Relaxed surfaces of TeWSr8Ru4O24 (P2/m)

Miller indices refer to the conventional cell with roughly a = 9.7 Å, b = 5.5 Å, c = 9.6 Å, beta = 108.9°. A slab's termination, or an adsorbate's site, needn't be the most stable one. Unless it was free, the lattice is the bulk crystal's, which may come from another functional.

A (001) slab (96 O, 16 Ru, 32 Sr, 4 Te and 4 W atoms), relaxed in r2SCAN:
152
Lattice="9.6992 0 0 0 11.0615 0 0 0 32.0194" pbc="T T F"
Sr 6.717 0.138 7.902
Sr 6.717 5.668 7.902
O 4.134 1.294 8.008
O 9.004 1.475 8.037
Sr 1.851 2.654 7.971
O 4.134 6.825 8.008
O 9.004 7.006 8.037
Sr 1.851 8.185 7.971
O 4.007 4.059 8.094
O 8.869 4.247 8.106
O 4.007 9.59 8.094
O 8.869 9.777 8.106
O 1.772 0.017 8.265
O 6.635 2.743 8.274
O 1.772 5.548 8.265
O 6.635 8.273 8.274
Ru 8.289 2.81 9.045
Ru 3.428 5.498 9.035
Ru 8.289 8.341 9.045
Ru 3.428 11.028 9.035
O 5.401 5.495 9.995
O 5.401 11.026 9.994
Sr 0.183 -0.001 10.11
O 0.454 2.812 10.096
Sr 5.009 2.767 10.082
Sr 0.183 5.53 10.11
O 0.454 8.343 10.096
Sr 5.009 8.298 10.082
O 2.763 1.474 10.445
O 2.763 7.005 10.445
O 7.696 1.298 10.533
O 7.696 6.828 10.533
O 7.671 4.125 10.642
O 2.739 4.165 10.557
O 2.739 9.696 10.557
O 7.671 9.655 10.642
W 1.789 2.773 11.474
Te 6.635 5.52 11.468
W 1.789 8.304 11.474
Te 6.635 11.05 11.468
O 5.591 1.391 12.28
O 5.553 4.181 12.333
O 5.591 6.922 12.28
O 5.553 9.711 12.333
O 0.822 1.37 12.365
O 0.798 4.097 12.442
O 0.822 6.901 12.365
O 0.798 9.628 12.442
Sr 3.393 0.012 12.747
Sr 3.393 5.543 12.747
O 3.121 2.741 12.819
Sr 8.269 2.743 12.769
O 3.121 8.272 12.819
Sr 8.269 8.274 12.769
O 7.869 0.021 12.927
O 7.869 5.551 12.927
Ru 4.995 2.762 13.847
Ru 4.995 8.293 13.847
Ru 0.149 5.526 13.855
Ru 0.149 11.057 13.855
O 1.81 0.004 14.641
O 6.653 2.767 14.631
O 1.81 5.535 14.641
O 6.653 8.297 14.631
O 4.315 1.356 14.792
O 9.177 1.406 14.811
O 4.28 4.137 14.808
O 9.141 4.155 14.834
O 4.315 6.887 14.792
O 9.177 6.937 14.811
O 4.28 9.668 14.808
O 9.141 9.686 14.834
Sr 1.831 2.765 15.191
Sr 6.7 5.524 15.227
Sr 1.831 8.296 15.191
Sr 6.7 11.055 15.227
Sr 8.373 2.765 16.828
Sr 3.504 5.524 16.793
Sr 8.373 8.296 16.828
Sr 3.504 11.055 16.793
O 1.027 1.406 17.209
O 5.889 1.356 17.227
O 5.925 4.137 17.211
O 1.064 4.155 17.185
O 1.027 6.937 17.209
O 5.889 6.887 17.227
O 1.064 9.686 17.185
O 5.925 9.668 17.211
O 8.395 0.004 17.379
O 3.551 2.767 17.389
O 8.395 5.535 17.379
O 3.551 8.297 17.389
Ru 5.209 2.762 18.173
Ru 0.356 5.526 18.165
Ru 5.209 8.293 18.173
Ru 0.356 11.057 18.165
O 2.335 0.021 19.092
O 2.335 5.551 19.092
O 7.083 2.741 19.2
O 7.083 8.272 19.2
Sr 6.812 0.012 19.272
Sr 1.935 2.743 19.25
Sr 6.812 5.543 19.272
Sr 1.935 8.274 19.25
O 9.406 4.097 19.577
O 9.406 9.628 19.577
O 4.614 1.391 19.739
O 9.382 1.37 19.654
O 4.651 4.181 19.686
O 4.614 6.922 19.74
O 9.382 6.901 19.654
O 4.651 9.711 19.686
W 8.416 2.773 20.546
W 8.416 8.304 20.546
Te 3.569 5.52 20.551
Te 3.569 11.05 20.551
O 2.533 4.125 21.377
O 2.534 9.655 21.377
O 2.509 1.298 21.486
O 7.465 4.165 21.462
O 2.509 6.828 21.486
O 7.465 9.696 21.462
O 7.441 1.474 21.574
O 7.441 7.005 21.574
Sr 0.322 -0.001 21.909
O 0.052 2.812 21.923
Sr 5.195 2.767 21.937
Sr 0.322 5.53 21.909
O 0.052 8.343 21.924
Sr 5.195 8.298 21.937
O 4.803 5.495 22.025
O 4.803 11.025 22.025
Ru 1.915 2.81 22.974
Ru 6.776 5.498 22.985
Ru 1.915 8.341 22.974
Ru 6.776 11.028 22.984
O 3.569 2.743 23.745
O 3.569 8.273 23.745
O 8.433 0.017 23.754
O 8.433 5.548 23.754
O 6.198 4.059 23.925
O 1.335 4.247 23.913
O 6.198 9.59 23.925
O 1.335 9.777 23.914
O 6.07 1.294 24.012
O 1.2 1.476 23.983
Sr 8.354 2.654 24.048
O 6.07 6.825 24.012
O 1.2 7.006 23.983
Sr 8.354 8.185 24.048
Sr 3.487 0.138 24.117
Sr 3.487 5.668 24.117

A (10-1) slab (96 O, 16 Ru, 32 Sr, 4 Te and 4 W atoms), relaxed in r2SCAN with the first 62 atoms held:
152
Lattice="11.0615 0 0 0 11.2622 0 0 0 31.0751" pbc="T T F"
Sr 0.002 4.849 12.154
Sr 5.533 4.849 12.154
Ru 2.768 6.68 12.802
Ru 8.299 6.68 12.802
O 1.402 2.659 12.961
O 4.127 2.656 12.962
O 6.932 2.659 12.961
O 9.657 2.656 12.962
Sr 0.002 8.79 13.375
Sr 5.532 8.79 13.375
O 0 0.264 13.479
O 5.531 0.264 13.479
O 2.767 8.291 13.677
O 8.298 8.291 13.677
Sr 2.763 11.081 13.774
Sr 8.294 11.081 13.774
O 1.368 5.785 14.179
O 4.163 5.783 14.179
O 6.899 5.785 14.179
O 9.694 5.783 14.179
Ru 5.527 1.879 14.353
Ru 11.058 1.879 14.353
Sr 2.763 3.684 14.994
Sr 8.293 3.684 14.994
O 0.002 3.806 15.393
O 5.533 3.806 15.393
O 1.387 1.509 15.483
O 4.138 1.51 15.482
O 6.918 1.509 15.483
O 9.669 1.51 15.482
Te 0 5.714 15.538
Te 5.531 5.714 15.538
O 1.387 9.918 15.592
O 4.138 9.918 15.593
O 6.918 9.918 15.592
O 9.669 9.918 15.593
O 0.002 7.622 15.683
O 5.533 7.622 15.683
Sr 2.763 7.743 16.082
Sr 8.293 7.743 16.082
Ru 5.527 9.548 16.722
Ru 11.058 9.548 16.722
O 1.368 5.643 16.896
O 4.163 5.645 16.897
O 6.899 5.643 16.896
O 9.694 5.645 16.897
Sr 2.763 0.346 17.301
Sr 8.294 0.346 17.301
O 2.767 3.136 17.398
O 8.298 3.136 17.398
O 0 11.163 17.596
O 5.531 11.163 17.596
Sr 0.002 2.638 17.7
Sr 5.532 2.638 17.7
O 1.402 8.768 18.114
O 4.127 8.771 18.113
O 6.932 8.768 18.114
O 9.657 8.771 18.113
Ru 2.768 4.748 18.273
Ru 8.299 4.748 18.273
Sr 0.002 6.579 18.921
Sr 5.533 6.579 18.921
O 4.033 0.1 7.266
Te 5.849 0.079 7.364
O 4.171 3.797 7.722
O 1.458 4.235 7.754
O 6.963 4.196 7.839
O 9.684 4.399 7.802
Sr 2.461 1.966 7.926
Sr 8.558 2.28 8.027
O 11.009 1.984 8.318
O 6.081 1.586 8.498
O 6.182 10.064 8.7
Ru 0.033 3.849 8.811
O 8.736 11.157 8.815
Ru 5.554 3.73 8.865
O 1.844 11.094 9.129
O 8.391 8.242 9.226
Sr 2.75 5.44 9.451
Sr 8.333 5.59 9.534
O 2.632 8.487 9.532
O 5.326 5.469 9.599
O 0.109 5.584 9.723
Sr 0.046 7.978 9.915
Sr 5.412 8.035 9.886
Ru 8.225 9.878 9.921
O 4.132 2.953 10.292
O 1.461 3.085 10.278
O 9.622 3.202 10.294
O 6.943 3.269 10.378
Ru 2.608 10.109 10.378
Sr 10.947 0.877 10.671
O 9.757 9.856 10.925
Sr 5.639 0.92 11.012
O 4.283 10.027 11.027
O 8.291 1.048 11.342
O 7.021 9.912 11.252
O 2.738 0.897 11.418
W 2.76 2.772 11.614
W 8.311 2.856 11.638
O 1.331 9.828 11.568
O 6.9 7.049 11.665
O 1.355 7.065 11.744
O 4.185 7.105 11.74
O 9.709 7.083 11.719
O 2.803 4.734 11.909
O 8.332 4.8 12.022
O 2.801 6.628 19.053
O 8.334 6.693 19.166
O 9.716 4.323 19.336
O 6.886 4.363 19.331
O 4.178 4.345 19.356
O 1.369 4.378 19.41
W 2.78 8.571 19.437
O 6.862 1.599 19.507
W 8.29 8.655 19.461
O 2.76 10.38 19.733
O 8.269 10.531 19.657
O 1.49 1.516 19.823
O 9.814 1.4 20.048
Sr 0.108 10.507 20.063
O 4.226 1.571 20.15
Sr 5.416 10.55 20.404
Ru 8.139 1.319 20.698
O 1.413 8.158 20.698
O 4.091 8.225 20.781
O 6.992 8.342 20.797
O 9.663 8.474 20.783
Ru 2.694 1.549 21.154
Sr 5.577 3.449 21.16
Sr 10.943 3.392 21.19
O 5.64 5.844 21.352
O 8.162 2.94 21.543
Sr 2.803 5.837 21.541
O 10.857 5.958 21.476
Sr 8.28 5.987 21.625
O 2.861 3.185 21.849
O 7.374 0.333 21.946
Ru 0.023 7.698 22.21
O 3.205 0.27 22.26
Ru 5.564 7.578 22.264
O 0.651 1.363 22.375
O 0.551 9.841 22.577
O 5.478 9.443 22.757
Sr 3.027 9.147 23.048
Sr 7.992 9.461 23.149
O 1.433 7.231 23.236
O 4.153 7.028 23.273
O 6.989 7.192 23.321
O 9.702 7.63 23.353
Te 0.318 0.086 23.711
O 9.564 0.065 23.809

A (101) slab (96 O, 16 Ru, 32 Sr, 4 Te and 4 W atoms), relaxed in r2SCAN with the first 58 atoms held:
152
Lattice="11.0615 0 0 0 15.676 0 0 0 26.6616" pbc="T T F"
Sr 2.763 8.344 11.307
Sr 8.293 8.344 11.307
O 0.002 7.944 11.424
O 5.533 7.944 11.424
Ru 5.527 14.451 11.522
Ru 11.058 14.451 11.522
O 1.387 15.577 11.904
O 4.138 15.577 11.903
O 6.918 15.577 11.904
O 9.669 15.577 11.903
O 1.378 3.929 11.969
O 4.158 3.931 11.969
O 6.909 3.929 11.969
O 9.689 3.931 11.969
Ru 2.768 5.054 12.336
Ru 8.299 5.054 12.336
O 2.766 11.414 12.392
O 8.297 11.414 12.392
Sr 0.002 11.171 12.502
Sr 5.533 11.171 12.502
Sr 2.763 1.707 13.086
Sr 8.294 1.707 13.086
O 0 13.56 13.127
O 5.531 13.56 13.127
O 1.368 6.421 13.245
O 4.163 6.42 13.248
O 6.899 6.421 13.245
O 9.694 6.42 13.248
Te 0 7.779 13.331
Te 5.531 7.779 13.331
O 1.368 9.136 13.416
O 4.163 9.137 13.414
O 6.899 9.136 13.416
O 9.694 9.137 13.414
O 0 1.997 13.534
O 5.531 1.997 13.534
Sr 2.763 13.851 13.576
Sr 8.294 13.851 13.576
Sr 0.002 4.386 14.16
Sr 5.533 4.386 14.16
O 2.766 4.143 14.27
O 8.297 4.143 14.27
Ru 2.768 10.504 14.325
Ru 8.299 10.504 14.325
O 1.378 11.628 14.693
O 4.158 11.627 14.693
O 6.909 11.628 14.693
O 9.689 11.627 14.693
O 1.387 15.657 14.758
O 4.138 15.657 14.758
O 6.918 15.657 14.758
O 9.669 15.657 14.758
Ru 5.527 1.106 15.14
Ru 11.058 1.106 15.14
O 0.002 7.614 15.237
O 5.533 7.614 15.237
Sr 2.763 7.213 15.355
Sr 8.293 7.213 15.355
O 3.117 2.264 7.153
O 7.941 2.257 7.158
Te 0.001 0.725 7.593
O 0.002 9.918 7.896
O 5.533 10.007 7.937
O 0.004 14.603 8.005
Sr 2.777 6.193 8.199
Sr 8.281 6.191 8.2
Ru 2.773 2.91 8.709
Ru 8.289 2.906 8.711
Sr -0.001 12.247 8.664
O 2.837 12.34 8.731
O 8.228 12.34 8.73
O 1.322 1.201 8.828
O 9.74 1.197 8.828
O 1.413 4.096 8.771
O 9.647 4.095 8.767
O 4.073 4.198 8.827
O 6.987 4.193 8.831
Sr 5.529 12.343 8.786
O 1.298 7.734 9.106
O 9.75 7.743 9.109
O 4.213 7.771 9.086
O 6.833 7.76 9.083
Ru 5.528 9.006 9.407
Ru 11.058 8.991 9.414
O 5.531 15.011 9.591
Sr 2.95 15.077 9.763
Sr 8.107 15.076 9.763
O 7.831 1.95 10.18
O 3.235 1.952 10.176
O 1.385 10.438 10.255
O 4.131 10.411 10.271
O 6.935 10.406 10.27
O 9.679 10.441 10.255
Sr 5.533 5.598 10.39
Sr 0.001 5.653 10.396
W 2.778 11.711 10.451
W 8.282 11.71 10.45
O 2.743 5.963 10.743
O 8.321 5.963 10.742
O 1.365 13.139 10.73
O 9.691 13.142 10.734
Sr 5.532 1.969 10.941
O 4.137 13.032 10.877
O 6.919 13.027 10.874
Sr -0.001 2.087 10.967
Sr 5.53 13.47 15.695
Sr 0.001 13.588 15.72
O 1.388 2.531 15.788
O 9.667 2.525 15.784
O 4.161 2.416 15.927
O 6.896 2.418 15.932
O 2.79 9.594 15.919
O 8.274 9.594 15.918
W 2.751 3.847 16.211
W 8.309 3.846 16.211
Sr 5.532 9.904 16.266
Sr 0.002 9.959 16.272
O 4.149 5.117 16.406
O 6.916 5.119 16.407
O 9.662 5.146 16.39
O 1.404 5.151 16.391
O 2.3 13.608 16.481
O 8.766 13.606 16.486
Sr 2.577 0.481 16.898
Sr 8.48 0.48 16.899
O 0 0.546 17.07
Ru 5.527 6.566 17.247
Ru 11.058 6.552 17.254
O 1.303 7.798 17.578
O 4.219 7.814 17.553
O 6.829 7.823 17.555
O 9.744 7.786 17.575
O 1.457 11.364 17.83
O 9.604 11.359 17.834
O 4.209 14.361 17.834
O 6.853 14.357 17.834
O 2.697 3.218 17.931
O 8.368 3.217 17.931
Sr 11.06 3.214 17.875
O 4.116 11.462 17.895
O 6.944 11.461 17.891
Sr 5.53 3.311 17.998
Ru 8.304 12.648 17.953
Ru 2.759 12.651 17.951
Sr 2.751 9.367 18.462
Sr 8.308 9.365 18.462
O 5.535 0.954 18.657
O 0.002 5.551 18.725
O 5.533 5.64 18.766
Te 5.532 14.832 19.069
O 2.41 13.3 19.504
O 8.647 13.294 19.508
